Relaxed surfaces of MgCdSi2As4 (I-4)

Miller indices refer to the conventional cell with roughly a = 5.9 Å, c = 11.0 Å. A slab's termination, or an adsorbate's site, needn't be the most stable one. Unless it was free, the lattice is the bulk crystal's, which may come from another functional.

A (110) slab (12 As, 3 Cd, 3 Mg and 6 Si atoms), relaxed in r2SCAN with the first 8 atoms held:
24
Lattice="6.8386 0 0 -1.7258 6.6173 0 0 0 25.1561" pbc="T T F"
As -0.781 5.665 11.371
Cd 3.419 0 11.518
Si -0.863 3.309 11.518
As 3.717 2.635 11.665
As 0.315 2.584 13.433
Mg 0 0 13.609
Si 2.556 3.309 13.609
As 2.692 5.66 13.785
As 3.389 2.432 6.883
As -0.667 6.143 7.355
Cd 5.63 3.529 7.721
Si 3.198 0.417 7.828
As 2.876 5.829 9.22
Mg 2.595 3.203 9.325
Si -1.725 6.616 9.409
As 0.155 2.344 9.637
As 3.509 2.347 15.525
Si 1.68 6.608 15.723
Cd -0.811 3.166 15.807
As -0.576 5.857 15.878
Si 6.605 0.448 17.313
Mg 2.262 3.519 17.458
As 2.754 6.138 17.762
As 0.024 2.445 18.289

A (102) slab (24 As, 6 Cd, 6 Mg and 12 Si atoms), relaxed in r2SCAN with the first 16 atoms held:
48
Lattice="5.9131 0 0 0 16.0311 0 0 0 24.6687" pbc="T T F"
As 1.499 3.629 11.182
Mg 2.957 1.472 11.353
Si 2.957 5.48 11.353
As 1.707 7.484 11.384
Si 2.957 9.488 11.353
Cd 2.957 13.496 11.353
As 1.25 15.53 11.356
As 1.458 11.308 11.491
As 4.455 9.464 13.178
Cd 0 3.299 13.349
Mg 0 7.307 13.349
Si 0 11.315 13.349
Si 0 15.322 13.349
As 4.206 5.334 13.352
As 4.663 13.319 13.38
As 4.414 1.111 13.487
As 1.349 8.099 6.928
As 0.942 3.827 7.117
As 1.685 11.827 7.138
As 1.332 15.553 7.425
Mg 2.442 5.827 7.73
Cd 2.571 1.903 7.768
Si 2.497 9.767 7.849
Si 2.623 13.74 8.053
Si 0.071 3.67 9.244
As 4.571 13.787 9.21
Cd 0.054 7.625 9.275
Mg 0.067 11.603 9.266
As 4.654 1.684 9.377
As 4.225 9.689 9.398
Si 0.001 15.749 9.363
As 4.412 5.474 9.454
As 1.515 15.293 15.187
Si 2.946 5.055 15.332
As 1.268 11.157 15.323
As 1.69 3.089 15.412
Cd 3.021 9.169 15.414
Si 3.033 1.106 15.451
As 1.543 6.986 15.455
Mg 3.01 13.162 15.461
Si 5.575 7.049 16.723
Mg 5.473 2.914 16.911
Si 5.443 11.013 16.861
Cd 5.438 14.984 16.94
As 4.259 5.242 17.283
As 3.909 0.977 17.575
As 4.629 8.962 17.625
As 4.289 12.695 17.747

A (101) slab (24 As, 6 Cd, 6 Mg and 12 Si atoms), relaxed in r2SCAN with the first 22 atoms held:
48
Lattice="6.8386 0 0 -1.7258 10.6638 0 0 0 29.9474" pbc="T T F"
Mg 4.282 1.226 11.738
Mg 0 6.558 11.738
As 3.337 3.571 12.379
As -0.945 8.903 12.379
Cd 0.863 2.865 13.035
Cd 3.419 8.197 13.035
As -0.315 5.092 13.873
As 2.241 10.424 13.873
Si 4.282 4.504 14.332
Si 0 9.836 14.332
As 0.565 1.115 15.01
As 3.122 6.447 15.01
Si 5.145 0.812 15.63
Si 0.863 6.144 15.63
As 4.146 2.907 16.067
As -0.136 8.239 16.067
Mg 1.726 2.451 16.927
Mg 4.282 7.783 16.927
As 0.781 4.797 17.568
As 3.337 10.129 17.568
Cd 5.145 4.091 18.224
Cd 0.863 9.423 18.224
As 6.137 1.373 7.466
Cd 3.669 1.882 8.175
Cd 1.003 6.567 8.22
As 4.639 9.658 8.41
As 2.106 3.982 8.58
Si 2.407 8.653 9.037
Si -0.042 3.009 9.183
As 5.716 5.135 9.602
As 1.249 10.567 9.809
Si 3.437 4.944 10.394
Si -0.994 10.277 10.434
As 2.506 7.082 10.885
As -0.135 1.665 11.057
As 1.308 0.993 18.895
As 4.084 6.388 19.09
Si 5.987 0.435 19.521
Si 1.862 5.664 19.55
As 0.756 7.649 20.225
As 4.646 2.252 20.399
Si 2.224 1.916 20.808
Si 5.364 7.169 21.011
As 1.639 4.174 21.398
Mg 5.839 4.462 21.353
As 4.631 9.585 21.425
Mg 1.83 9.515 21.729
As 1.454 0.31 22.501
